Relaxed surfaces of Pt13Ni3Cu2 (P-31m)

Miller indices refer to the conventional cell with roughly a = 4.7 Å, c = 13.2 Å. A slab's termination, or an adsorbate's site, needn't be the most stable one. Unless it was free, the lattice is the bulk crystal's, which may come from another functional.

A (0001) slab (2 Cu, 3 Ni and 13 Pt atoms, net moment 2.6 μB), relaxed in RPBE with the first 9 atoms held:
18
Lattice="4.8023 0 0 -2.4012 4.159 0 0 0 25.2625" pbc="T T F"
Pt 3.215 0 5.87
Pt 0.794 1.375 5.87
Pt -1.607 2.784 5.87
Ni 0 0 7.986
Cu 2.401 1.386 7.993
Cu 0 2.773 7.993
Pt 1.59 0 10.118
Pt -0.795 1.377 10.118
Pt 1.606 2.782 10.118
Pt 3.182 0 12.535
Pt 0.81 1.403 12.535
Pt -1.591 2.756 12.535
Pt 0 0 14.719
Ni 2.401 1.386 14.704
Ni 0 2.773 14.704
Pt 1.629 0 16.898
Pt -0.814 1.411 16.898
Pt 1.587 2.748 16.898

A (0001) slab with O added as an adsorbate (6 Cu, 9 Ni, 1 O and 39 Pt atoms, net moment 6 μB), relaxed in RPBE with the first 27 atoms held:
55
Lattice="0 8.3179 0 -7.2035 4.159 0 0 0 25.2625" pbc="T T F"
Pt -1.607 2.784 5.87
Pt -3.989 4.159 5.87
Pt -6.41 5.534 5.87
Pt -1.607 5.534 5.87
Pt -4.009 6.943 5.87
Pt -6.39 8.318 5.87
Pt -1.587 8.318 5.87
Pt -4.009 9.693 5.87
Pt -6.41 11.102 5.87
Ni 0 0 7.986
Cu -2.401 1.386 7.993
Cu -4.802 2.773 7.993
Cu 0 2.773 7.993
Ni -2.401 4.159 7.986
Cu -4.802 5.545 7.993
Cu 0 5.545 7.993
Cu -2.401 6.932 7.993
Ni -4.802 8.318 7.986
Pt -0.795 1.377 10.118
Pt -3.196 2.782 10.118
Pt -5.614 4.159 10.118
Pt -0.811 4.159 10.118
Pt -3.196 5.536 10.118
Pt -5.597 6.941 10.118
Pt -0.795 6.941 10.118
Pt -3.213 8.318 10.118
Pt -5.597 9.695 10.118
Pt -1.592 2.76 12.545
Pt -4.024 4.162 12.538
Pt -6.399 5.565 12.531
Pt -1.592 5.565 12.545
Pt -3.988 6.917 12.527
Pt -6.425 8.321 12.524
Pt -1.621 8.321 12.549
Pt -3.988 9.725 12.527
Pt -6.399 11.077 12.531
Ni -2.417 1.429 14.729
Ni -4.778 2.78 14.703
Pt -7.158 4.164 14.732
Pt -2.43 4.164 14.748
Ni -4.778 5.548 14.703
Ni -7.196 6.945 14.693
Ni -2.417 6.899 14.729
Pt -4.793 8.323 14.699
Ni -7.196 9.701 14.693
Pt -0.799 1.419 16.876
Pt -5.641 4.165 16.94
Pt -0.737 4.165 16.896
Pt -5.604 6.935 16.888
Pt -0.799 6.911 16.877
Pt -3.157 8.324 16.878
Pt -5.604 9.714 16.888
Pt -3.143 2.693 17.042
Pt -3.142 5.638 17.042
O -4.024 4.166 18.201

A (0001) slab with O added as an adsorbate (6 Cu, 9 Ni, 1 O and 39 Pt atoms, net moment 8 μB), relaxed in RPBE with the first 27 atoms held:
55
Lattice="0 8.3179 0 -7.2035 4.159 0 0 0 25.2625" pbc="T T F"
Pt -0.814 1.411 5.865
Pt -3.216 2.748 5.865
Pt -5.575 4.159 5.865
Pt -0.772 4.159 5.865
Pt -3.216 5.569 5.865
Pt -5.617 6.907 5.865
Pt -0.814 6.907 5.865
Pt -3.174 8.318 5.865
Pt -5.617 9.728 5.865
Pt 0 0 8.044
Pt -2.401 4.159 8.044
Pt -4.802 8.318 8.044
Ni -2.401 1.386 8.059
Ni -4.802 2.773 8.059
Ni 0 2.773 8.059
Ni -4.802 5.545 8.059
Ni 0 5.545 8.059
Ni -2.401 6.932 8.059
Pt -1.591 2.756 10.228
Pt -4.021 4.159 10.228
Pt -6.393 5.562 10.228
Pt -1.591 5.562 10.228
Pt -3.992 6.915 10.228
Pt -6.423 8.318 10.228
Pt -1.62 8.318 10.228
Pt -3.992 9.721 10.228
Pt -6.393 11.074 10.228
Pt -0.801 1.376 12.645
Pt -5.611 4.154 12.645
Pt -0.811 4.157 12.64
Pt -3.198 5.534 12.64
Pt -0.796 6.939 12.625
Pt -3.213 8.321 12.645
Pt -5.594 9.696 12.645
Pt -3.196 2.782 12.661
Pt -5.601 6.934 12.655
Cu 0 5.557 14.747
Cu -2.392 6.938 14.747
Cu -2.412 1.402 14.805
Cu -4.783 2.771 14.805
Cu -0.042 2.771 14.771
Ni -2.396 4.169 14.789
Cu -4.782 5.508 14.771
Ni -4.791 8.338 14.773
Ni -0.005 8.31 14.756
Pt -4.008 6.939 16.843
Pt -6.394 8.316 16.843
Pt -6.408 5.536 16.855
Pt -1.591 5.562 16.882
Pt -1.575 8.297 16.885
Pt -6.434 11.103 16.885
Pt -1.497 2.788 17.009
Pt -4.041 4.256 17.009
Pt -4.057 9.609 16.98
O -3.214 2.752 18.138

A (0001) slab with O added as an adsorbate (6 Cu, 9 Ni, 1 O and 39 Pt atoms, net moment 8 μB), relaxed in RPBE with the first 27 atoms held:
55
Lattice="0 8.3179 0 -7.2035 4.159 0 0 0 25.2625" pbc="T T F"
Pt -0.814 1.411 5.865
Pt -3.216 2.748 5.865
Pt -5.575 4.159 5.865
Pt -0.772 4.159 5.865
Pt -3.216 5.569 5.865
Pt -5.617 6.907 5.865
Pt -0.814 6.907 5.865
Pt -3.174 8.318 5.865
Pt -5.617 9.728 5.865
Pt 0 0 8.044
Pt -2.401 4.159 8.044
Pt -4.802 8.318 8.044
Ni -2.401 1.386 8.059
Ni -4.802 2.773 8.059
Ni 0 2.773 8.059
Ni -4.802 5.545 8.059
Ni 0 5.545 8.059
Ni -2.401 6.932 8.059
Pt -1.591 2.756 10.228
Pt -4.021 4.159 10.228
Pt -6.393 5.562 10.228
Pt -1.591 5.562 10.228
Pt -3.992 6.915 10.228
Pt -6.423 8.318 10.228
Pt -1.62 8.318 10.228
Pt -3.992 9.721 10.228
Pt -6.393 11.074 10.228
Pt -5.611 4.156 12.647
Pt -0.812 4.155 12.631
Pt -3.195 5.539 12.647
Pt -5.601 6.941 12.647
Pt -0.798 6.944 12.631
Pt -5.593 9.696 12.631
Pt -0.799 1.375 12.653
Pt -3.193 2.779 12.653
Pt -3.212 8.322 12.653
Cu -4.802 5.545 14.749
Cu 0 5.545 14.729
Cu -2.401 1.386 14.825
Cu -0.039 2.77 14.774
Ni -2.382 4.145 14.776
Cu -2.383 6.967 14.774
Ni -4.8 8.341 14.776
Ni -0.021 8.309 14.776
Cu -4.781 11.058 14.774
Pt -3.997 4.184 16.876
Pt -6.384 5.529 16.876
Pt -1.603 5.543 16.851
Pt -4.026 6.923 16.876
Pt -6.4 8.317 16.851
Pt -6.404 11.094 16.851
Pt -1.559 2.869 17.014
Pt -1.538 8.233 17.014
Pt -4.107 9.693 17.014
O -2.401 1.386 18.158

A (0001) slab with OH added as an adsorbate (6 Cu, 1 H, 9 Ni, 1 O and 39 Pt atoms, net moment 6.7 μB), relaxed in RPBE with the first 27 atoms held:
56
Lattice="0 8.3179 0 -7.2035 4.159 0 0 0 25.2625" pbc="T T F"
Pt -1.607 2.784 5.87
Pt -3.989 4.159 5.87
Pt -6.41 5.534 5.87
Pt -1.607 5.534 5.87
Pt -4.009 6.943 5.87
Pt -6.39 8.318 5.87
Pt -1.587 8.318 5.87
Pt -4.009 9.693 5.87
Pt -6.41 11.102 5.87
Ni 0 0 7.986
Cu -2.401 1.386 7.993
Cu -4.802 2.773 7.993
Cu 0 2.773 7.993
Ni -2.401 4.159 7.986
Cu -4.802 5.545 7.993
Cu 0 5.545 7.993
Cu -2.401 6.932 7.993
Ni -4.802 8.318 7.986
Pt -0.795 1.377 10.118
Pt -3.196 2.782 10.118
Pt -5.614 4.159 10.118
Pt -0.811 4.159 10.118
Pt -3.196 5.536 10.118
Pt -5.597 6.941 10.118
Pt -0.795 6.941 10.118
Pt -3.213 8.318 10.118
Pt -5.597 9.695 10.118
Pt -1.588 2.753 12.532
Pt -4.022 4.159 12.534
Pt -6.39 5.562 12.545
Pt -1.588 5.565 12.532
Pt -3.985 6.916 12.535
Pt -6.421 8.318 12.528
Pt -1.607 8.318 12.547
Pt -3.985 9.72 12.535
Pt -6.39 11.074 12.545
Ni -4.818 2.789 14.725
Ni -0.007 2.775 14.699
Pt -2.41 4.159 14.707
Ni -4.818 5.529 14.725
Ni -0.007 5.543 14.699
Ni -2.397 6.935 14.701
Pt -4.808 8.318 14.709
Ni -2.397 9.701 14.701
Pt -7.135 4.159 14.756
Pt -0.847 1.416 16.889
Pt -3.233 2.743 16.875
Pt -0.803 4.159 16.897
Pt -3.233 5.575 16.875
Pt -5.639 6.924 16.888
Pt -0.847 6.902 16.889
Pt -3.198 8.318 16.897
Pt -5.639 9.712 16.888
Pt -5.642 4.159 17.047
O -5.256 4.159 19.042
H -6.133 4.159 19.467

A (0001) slab with OH added as an adsorbate (6 Cu, 1 H, 9 Ni, 1 O and 39 Pt atoms, net moment 6.7 μB), relaxed in RPBE with the first 27 atoms held:
56
Lattice="0 8.3179 0 -7.2035 4.159 0 0 0 25.2625" pbc="T T F"
Pt -1.607 2.784 5.87
Pt -3.989 4.159 5.87
Pt -6.41 5.534 5.87
Pt -1.607 5.534 5.87
Pt -4.009 6.943 5.87
Pt -6.39 8.318 5.87
Pt -1.587 8.318 5.87
Pt -4.009 9.693 5.87
Pt -6.41 11.102 5.87
Ni 0 0 7.986
Cu -2.401 1.386 7.993
Cu -4.802 2.773 7.993
Cu 0 2.773 7.993
Ni -2.401 4.159 7.986
Cu -4.802 5.545 7.993
Cu 0 5.545 7.993
Cu -2.401 6.932 7.993
Ni -4.802 8.318 7.986
Pt -0.795 1.377 10.118
Pt -3.196 2.782 10.118
Pt -5.614 4.159 10.118
Pt -0.811 4.159 10.118
Pt -3.196 5.536 10.118
Pt -5.597 6.941 10.118
Pt -0.795 6.941 10.118
Pt -3.213 8.318 10.118
Pt -5.597 9.695 10.118
Pt -1.598 2.747 12.534
Pt -4.027 4.151 12.537
Pt -6.395 5.559 12.534
Pt -1.594 5.558 12.529
Pt -3.997 6.911 12.546
Pt -6.424 8.312 12.546
Pt -1.626 8.313 12.532
Pt -6.393 11.066 12.53
Pt -4.001 9.707 12.55
Pt -7.199 4.158 14.707
Pt -2.397 4.158 14.708
Ni -4.818 5.562 14.73
Ni -7.182 6.926 14.72
Ni -2.396 6.933 14.698
Ni -7.201 9.708 14.698
Ni -2.408 9.699 14.698
Ni -4.801 11.083 14.705
Pt -4.84 8.256 14.764
Pt -0.807 1.425 16.875
Pt -3.199 2.767 16.898
Pt -5.56 4.167 16.883
Pt -0.77 4.181 16.889
Pt -3.182 5.575 16.882
Pt -0.795 6.928 16.898
Pt -3.144 8.34 16.886
Pt -5.602 9.757 16.894
Pt -5.576 6.965 17.045
O -5.636 6.611 19.038
H -6.536 6.834 19.343
